Relaxed structures: Im-3m Nb(100) on Fm-3m CaSe(100)

8 cells of Nb(100) on 5 of CaSe(100), with [011] along [01-3]; the film is strained by +0.5% and +0.5% in the plane and −0.4% along its normal. The learned potential PET-MAD placed the film on the substrate, for up to three pairs of terminations. DFT then relaxed up to 6 Å on each side of the interface, with the rest of the substrate held and the rest of the film rigid, and the same atoms of each slab alone.

The interface (Ca35Nb56Se35), relaxed in r2SCAN+rVV10:
126
Lattice="4.1864 8.3727 0 -8.3727 4.1864 0 0 0 43.2" pbc="T T F"
Se -2.093 2.092 6.656
Se -6.279 6.279 6.656
Se -2.093 6.279 6.656
Se 2.094 6.279 6.656
Se -2.093 10.465 6.656
Ca -8.372 4.185 6.768
Ca -4.186 4.185 6.768
Ca 0.001 4.185 6.768
Ca -4.186 8.372 6.768
Ca 0.001 8.372 6.768
Ca -2.093 2.093 9.621
Ca -6.279 6.279 9.621
Ca -2.093 6.279 9.621
Ca 2.094 6.279 9.621
Ca -2.093 10.466 9.621
Se -4.188 4.186 9.662
Se -0.002 4.186 9.662
Se -4.188 8.372 9.662
Se -0.002 8.372 9.662
Se 4.185 8.372 9.662
Ca 0 0 12.6
Se -2.093 2.093 12.6
Ca -4.186 4.186 12.6
Ca 0 4.186 12.6
Se -6.279 6.279 12.6
Se -2.093 6.28 12.6
Se 2.093 6.279 12.6
Ca -4.186 8.373 12.6
Ca 0 8.373 12.6
Se -2.093 10.466 12.6
Se 0 0 15.56
Ca -2.093 2.093 15.56
Se -4.186 4.186 15.56
Se 0 4.186 15.56
Ca -6.279 6.279 15.56
Ca -2.093 6.28 15.56
Ca 2.093 6.279 15.56
Se -4.186 8.373 15.56
Se 0 8.373 15.56
Ca -2.093 10.466 15.56
Ca 0 0 18.521
Se -2.093 2.093 18.521
Ca -4.186 4.186 18.521
Ca 0 4.186 18.521
Se -6.279 6.279 18.521
Se -2.093 6.28 18.521
Se 2.093 6.279 18.521
Ca -4.186 8.373 18.521
Ca 0 8.373 18.521
Se -2.093 10.466 18.521
Ca -6.267 6.246 21.44
Se 0.034 8.351 21.446
Ca -2.063 2.082 21.469
Se -4.155 4.16 21.494
Se 0.023 4.189 21.48
Ca -2.078 6.268 21.482
Ca 2.106 6.256 21.481
Se -4.191 8.36 21.468
Ca -2.085 10.447 21.456
Se -4.193 12.516 21.46
Se -6.265 6.234 24.306
Ca 0.019 8.528 24.32
Ca -8.191 4.146 24.385
Ca -0.046 4.092 24.415
Ca -4.183 8.174 24.391
Se -2.166 10.372 24.385
Se -2.006 1.987 24.45
Ca -4.178 4.149 24.485
Se -1.95 6.308 24.472
Se 2.095 6.282 24.963
Nb -0.18 6.943 26.915
Nb 2.605 8.51 26.913
Nb -2.157 2.978 27.034
Nb -6.224 5.639 26.989
Nb -2.999 6.287 27.026
Nb -4.192 9.899 26.958
Nb -1.362 10.554 27.001
Nb 1.384 4.482 27.101
Nb -4.247 4.243 28.442
Nb -0.052 2.19 28.506
Nb -2.152 8.438 28.518
Nb 0.879 9.438 28.549
Nb -3.244 11.724 28.518
Nb -1.054 5.221 28.596
Nb -5.162 7.464 28.568
Nb 2.064 6.386 28.715
Nb -2.15 3.213 30.195
Nb -6.319 5.287 30.16
Nb -3.203 6.342 30.202
Nb 3.093 8.459 30.23
Nb -4.194 9.486 30.244
Nb -1.078 10.548 30.176
Nb 1.003 4.231 30.267
Nb -0.074 7.401 30.256
Nb -0.042 2.159 31.836
Nb -4.228 4.253 31.836
Nb -1.088 5.299 31.836
Nb 2.052 6.346 31.836
Nb -5.275 7.393 31.836
Nb -2.135 8.439 31.836
Nb 1.005 9.486 31.836
Nb -3.181 11.579 31.836
Nb -2.134 3.207 33.492
Nb 1.006 4.254 33.492
Nb -6.32 5.301 33.492
Nb -3.18 6.347 33.492
Nb -0.04 7.394 33.492
Nb 3.1 8.44 33.492
Nb -4.227 9.487 33.492
Nb -1.087 10.533 33.492
Nb -0.042 2.158 35.148
Nb -4.229 4.251 35.148
Nb -1.089 5.298 35.148
Nb 2.051 6.344 35.148
Nb -5.275 7.391 35.148
Nb -2.135 8.438 35.148
Nb 1.004 9.484 35.148
Nb -3.182 11.577 35.148
Nb -2.137 3.201 36.601
Nb 1.002 4.247 36.601
Nb -6.324 5.294 36.601
Nb -3.184 6.341 36.601
Nb -0.044 7.387 36.601
Nb 3.096 8.434 36.601
Nb -4.231 9.48 36.601
Nb -1.091 10.527 36.601

The strained slab of Im-3m Nb(100) alone (Nb56), relaxed in r2SCAN+rVV10:
56
Lattice="4.1864 8.3727 0 -8.3727 4.1864 0 0 0 23.04" pbc="T T F"
Nb -2.099 3.16 6.758
Nb 1.041 4.207 6.758
Nb -6.285 5.254 6.758
Nb -3.145 6.3 6.758
Nb -0.006 7.347 6.758
Nb 3.134 8.393 6.758
Nb -4.192 9.44 6.758
Nb -1.052 10.486 6.758
Nb -0.006 2.116 8.211
Nb -4.192 4.209 8.211
Nb -1.053 5.256 8.211
Nb 2.087 6.303 8.211
Nb -5.239 7.349 8.211
Nb -2.099 8.396 8.211
Nb 1.04 9.442 8.211
Nb -3.146 11.536 8.211
Nb -2.099 3.164 9.873
Nb 1.041 4.21 9.873
Nb -6.285 5.257 9.873
Nb -3.145 6.303 9.873
Nb -0.006 7.35 9.873
Nb 3.134 8.396 9.873
Nb -4.192 9.443 9.873
Nb -1.052 10.49 9.873
Nb -0.003 2.118 11.517
Nb -4.189 4.211 11.517
Nb -1.05 5.258 11.517
Nb 2.09 6.304 11.517
Nb -5.236 7.351 11.517
Nb -2.096 8.397 11.517
Nb 1.043 9.444 11.517
Nb -3.143 11.537 11.517
Nb -2.095 3.166 13.173
Nb 1.045 4.212 13.173
Nb -6.281 5.259 13.173
Nb -3.142 6.305 13.173
Nb -0.002 7.352 13.173
Nb 3.138 8.398 13.173
Nb -4.188 9.445 13.173
Nb -1.048 10.492 13.173
Nb -0.004 2.116 14.829
Nb -4.19 4.209 14.829
Nb -1.05 5.256 14.829
Nb 2.089 6.303 14.829
Nb -5.237 7.349 14.829
Nb -2.097 8.396 14.829
Nb 1.043 9.442 14.829
Nb -3.144 11.536 14.829
Nb -2.099 3.159 16.282
Nb 1.041 4.206 16.282
Nb -6.285 5.252 16.282
Nb -3.145 6.299 16.282
Nb -0.006 7.345 16.282
Nb 3.134 8.392 16.282
Nb -4.192 9.438 16.282
Nb -1.052 10.485 16.282
